Relaxed structures: P63/mmc Os(10-10) on Im-3m W(110)

4 cells of Os(10-10) on 7 of W(110), with [1-21-3] along [1-13]; the film is strained by +3.5% and +1.3% in the plane and −1.3% along its normal. The learned potential PET-MAD placed the film on the substrate, for up to three pairs of terminations. DFT then relaxed up to 6 Å on each side of the interface, with the rest of the substrate held and the rest of the film rigid, and the same atoms of each slab alone.

The interface (Os40W42), relaxed in r2SCAN+rVV10:
82
Lattice="0.9119 5.1584 0 -9.1188 2.5792 0 0 0 38.4" pbc="T T F"
W -4.559 1.292 7.672
W -1.823 1.292 7.672
W -8.206 3.872 7.672
W -5.47 3.872 7.672
W -2.735 3.872 7.672
W 0.001 3.872 7.672
W -6.382 6.451 7.672
W -9.118 2.58 9.823
W -6.382 2.58 9.823
W -3.646 2.58 9.823
W -0.911 2.58 9.823
W -7.294 5.16 9.823
W -4.558 5.16 9.823
W -1.822 5.16 9.823
W -4.559 1.29 12.051
W -1.824 1.29 12.051
W -8.207 3.869 12.051
W -5.471 3.869 12.051
W -2.736 3.869 12.051
W 0 3.869 12.051
W -6.383 6.448 12.051
W -6.382 2.582 14.283
W -3.645 2.58 14.287
W -0.909 2.58 14.281
W -7.288 5.162 14.28
W -4.556 5.163 14.287
W -1.823 5.156 14.287
W 0.909 5.156 14.278
W -4.552 1.311 16.531
W -1.83 1.268 16.494
W -8.205 3.874 16.505
W -5.452 3.897 16.498
W -2.734 3.854 16.53
W 0.017 3.854 16.515
W -6.392 6.468 16.511
W -0.916 2.459 18.645
W -6.378 2.7 18.637
W -4.572 5.177 18.724
W -1.792 5.159 18.709
W -7.255 5.227 18.838
W 0.889 5.098 18.855
W -3.645 2.579 18.975
Os -8.156 3.891 20.834
Os -6.043 1.857 20.865
Os -1.079 3.401 20.858
Os -3.139 5.191 20.878
Os -1.527 0.722 21.496
Os -5.652 4.539 21.505
Os -7.68 6.477 21.528
Os -3.578 2.613 21.632
Os -0.05 2.321 23.109
Os -7.109 2.915 23.107
Os -2.1 4.243 23.169
Os -4.145 6.152 23.179
Os 0.408 4.893 23.837
Os -6.654 5.502 23.844
Os -2.538 1.65 23.874
Os -4.619 3.59 23.87
Os -8.139 3.908 25.443
Os -6.098 1.975 25.459
Os -1.062 3.267 25.458
Os -3.123 5.198 25.459
Os -1.528 0.685 26.201
Os -3.58 2.62 26.201
Os -5.632 4.554 26.201
Os -7.683 6.488 26.201
Os -0.044 2.297 27.794
Os -7.111 2.941 27.794
Os -2.096 4.231 27.794
Os -4.147 6.165 27.794
Os -2.55 1.651 28.564
Os -4.602 3.585 28.564
Os 0.413 4.875 28.564
Os -6.654 5.519 28.564
Os -6.085 1.981 30.114
Os -1.07 3.271 30.114
Os -8.137 3.916 30.114
Os -3.122 5.205 30.114
Os -1.525 0.685 30.738
Os -3.576 2.62 30.738
Os -5.628 4.554 30.738
Os -7.68 6.489 30.738

The strained slab of P63/mmc Os(10-10) alone (Os40), relaxed in r2SCAN+rVV10:
40
Lattice="0.9119 5.1584 0 -9.1188 2.5792 0 0 0 23.04" pbc="T T F"
Os -6.065 1.989 6.627
Os -1.049 3.279 6.627
Os -8.117 3.924 6.627
Os -3.101 5.213 6.627
Os -1.507 0.703 7.236
Os -3.559 2.637 7.236
Os -5.611 4.572 7.236
Os -7.662 6.506 7.236
Os -0.023 2.312 8.803
Os -7.092 2.959 8.803
Os -2.077 4.248 8.803
Os -4.127 6.181 8.803
Os -2.532 1.668 9.546
Os -4.584 3.602 9.546
Os 0.431 4.892 9.546
Os -6.635 5.537 9.546
Os -6.066 1.991 11.149
Os -1.051 3.281 11.149
Os -8.118 3.925 11.149
Os -3.103 5.215 11.149
Os -1.507 0.701 11.895
Os -3.559 2.636 11.895
Os -5.611 4.57 11.895
Os -7.662 6.505 11.895
Os -0.023 2.313 13.488
Os -7.09 2.958 13.488
Os -2.075 4.247 13.488
Os -4.126 6.182 13.488
Os -2.529 1.667 14.258
Os -4.581 3.601 14.258
Os 0.434 4.891 14.258
Os -6.633 5.535 14.258
Os -6.064 1.997 15.808
Os -1.049 3.287 15.808
Os -8.116 3.932 15.808
Os -3.101 5.221 15.808
Os -1.504 0.702 16.432
Os -3.555 2.636 16.432
Os -5.607 4.57 16.432
Os -7.659 6.505 16.432
